Relaxed structures from a DFT study of a free-standing 1.26 nm diameter [110] nanowire of MoSi2 (I4/mmm); 42 atoms per repeat

They can include metastable forms, forms that only their symmetry keeps from distorting, and reference structures, such as a clean host or a free molecule. Many lattices were held, and may come from another functional.

A wire (14 Mo and 28 Si atoms), relaxed in PBEsol:
42
Lattice="4.5302 0 0 0 23.9 0 0 -11.95 20.698" pbc="T F F"
Si 4.516 5.777 4.902
Si 2.252 8.186 4.91
Si 2.253 3.235 5.068
Mo 4.517 3.553 6.077
Mo 2.25 5.789 6.079
Mo 4.518 7.994 6.085
Mo 2.254 10.195 6.242
Si 0.036 1.415 7.392
Si 2.253 3.474 7.398
Si 4.515 5.768 7.359
Si 2.252 8.033 7.385
Si 4.519 10.216 7.378
Si 2.249 5.762 8.627
Si 4.513 3.539 8.677
Si 4.517 8.019 8.672
Si 2.253 10.271 8.722
Si 2.262 1.25 8.769
Mo 2.249 3.547 9.947
Mo 4.515 5.769 9.943
Mo 4.517 1.375 9.975
Mo 2.252 7.991 9.977
Mo 4.519 10.139 9.993
Si 2.251 5.769 11.245
Si 2.255 1.272 11.257
Si 4.511 3.521 11.259
Si 4.515 7.998 11.275
Si 2.253 10.245 11.285
Si 2.237 3.514 12.544
Si 4.52 10.266 12.541
Si 4.526 1.328 12.603
Si 4.514 5.745 12.557
Si 2.244 7.982 12.588
Mo 2.263 1.411 13.757
Mo 4.505 3.548 13.81
Mo 2.245 5.753 13.784
Mo 4.513 7.975 13.85
Mo 2.259 10.034 13.975
Si 4.522 10.467 14.848
Si 2.234 3.525 15.114
Si 0.071 5.765 15.109
Si 2.234 7.838 15.234
Si 2.654 5.697 16.447

A wire (14 Mo and 28 Si atoms), relaxed in PBEsol:
42
Lattice="4.5302 0 0 0 23.9 0 0 -11.95 20.698" pbc="T F F"
Si 0 5.777 4.899
Si 2.265 8.187 4.909
Si 2.265 3.244 5.06
Mo 0 3.552 6.074
Mo 2.265 5.789 6.077
Mo 0 7.993 6.08
Mo 2.265 10.196 6.241
Si 0 1.416 7.393
Si 2.265 3.465 7.394
Si 0 5.766 7.358
Si 2.265 8.032 7.384
Si 0 10.214 7.376
Si 2.265 5.758 8.625
Si 0 3.54 8.677
Si 0 8.015 8.67
Si 2.265 10.265 8.72
Si 2.265 1.248 8.771
Mo 2.265 3.545 9.946
Mo 0 5.767 9.942
Mo 0 1.377 9.976
Mo 2.265 7.988 9.975
Mo 0 10.136 9.989
Si 2.265 5.768 11.247
Si 2.265 1.277 11.259
Si 0 3.525 11.261
Si 0 7.993 11.275
Si 2.265 10.24 11.281
Si 2.265 3.517 12.545
Si 0 10.267 12.532
Si 0 1.329 12.605
Si 0 5.747 12.571
Si 2.265 7.98 12.588
Mo 2.265 1.408 13.755
Mo 0 3.554 13.814
Mo 2.265 5.753 13.787
Mo 0 7.97 13.851
Mo 2.265 10.042 13.96
Si 0 10.465 14.837
Si 2.265 3.518 15.104
Si 0 5.763 15.184
Si 2.265 7.853 15.219
Si 2.265 5.711 16.448

A wire (14 Mo and 28 Si atoms), relaxed in r2SCAN:
42
Lattice="4.5302 0 0 0 23.9 0 0 -11.95 20.698" pbc="T F F"
Si 4.492 5.771 4.91
Si 2.233 8.238 4.902
Si 2.252 3.19 5.077
Mo 4.502 3.539 6.063
Mo 2.23 5.785 6.076
Mo 4.5 8.004 6.075
Mo 2.238 10.231 6.243
Si 0.393 1.444 7.379
Si 2.254 3.496 7.398
Si 4.498 5.769 7.357
Si 2.236 8.054 7.374
Si 4.502 10.231 7.384
Si 2.23 5.771 8.624
Si 4.485 3.52 8.67
Si 4.501 8.028 8.668
Si 2.241 10.29 8.73
Si 2.302 1.181 8.818
Mo 2.238 3.532 9.947
Mo 4.502 5.764 9.937
Mo 4.507 1.351 9.974
Mo 2.238 7.998 9.975
Mo 4.506 10.152 9.999
Si 2.24 5.762 11.243
Si 2.234 1.268 11.274
Si 4.502 3.503 11.257
Si 4.503 8.001 11.275
Si 2.243 10.258 11.281
Si 2.227 3.5 12.548
Si 4.513 10.268 12.538
Si 0.003 1.307 12.6
Si 4.506 5.74 12.551
Si 2.233 7.985 12.587
Mo 2.269 1.389 13.771
Mo 4.497 3.535 13.809
Mo 2.236 5.75 13.784
Mo 4.503 7.986 13.853
Mo 2.255 10.044 13.985
Si 4.518 10.518 14.831
Si 2.226 3.513 15.115
Si 0.063 5.764 15.082
Si 2.221 7.826 15.243
Si 2.703 5.694 16.451

A wire (14 Mo and 28 Si atoms, net moment 3.3 μB), relaxed in r2SCAN:
42
Lattice="4.5302 0 0 0 23.9 0 0 -11.95 20.698" pbc="T F F"
Si 4.495 5.776 4.881
Si 2.23 8.234 4.925
Si 2.254 3.185 5.066
Mo 4.505 3.537 6.064
Mo 2.232 5.789 6.065
Mo 4.497 8.009 6.08
Mo 2.234 10.256 6.254
Si 4.501 5.775 7.343
Si 0.391 1.446 7.388
Si 2.255 3.499 7.387
Si 2.233 8.033 7.384
Si 4.5 10.226 7.365
Si 2.231 5.766 8.619
Si 4.486 3.525 8.664
Si 4.499 8.033 8.67
Si 2.237 10.266 8.73
Si 2.309 1.188 8.805
Mo 2.239 3.528 9.942
Mo 4.502 5.759 9.933
Mo 4.51 1.351 9.973
Mo 2.235 7.995 9.972
Mo 4.502 10.158 9.997
Si 2.24 5.76 11.233
Si 2.237 1.292 11.263
Si 4.503 3.494 11.252
Si 4.5 8.002 11.271
Si 2.239 10.247 11.297
Si 2.225 3.521 12.543
Si 4.504 5.731 12.539
Si 4.508 10.27 12.546
Si 0.022 1.292 12.62
Si 2.23 7.978 12.584
Mo 2.292 1.421 13.794
Mo 4.493 3.525 13.804
Mo 2.238 5.738 13.773
Mo 4.499 7.981 13.838
Mo 2.25 10.025 13.998
Si 4.514 10.52 14.838
Si 0.043 5.758 15.064
Si 2.216 3.584 15.175
Si 2.226 7.795 15.233
Si 2.721 5.684 16.487
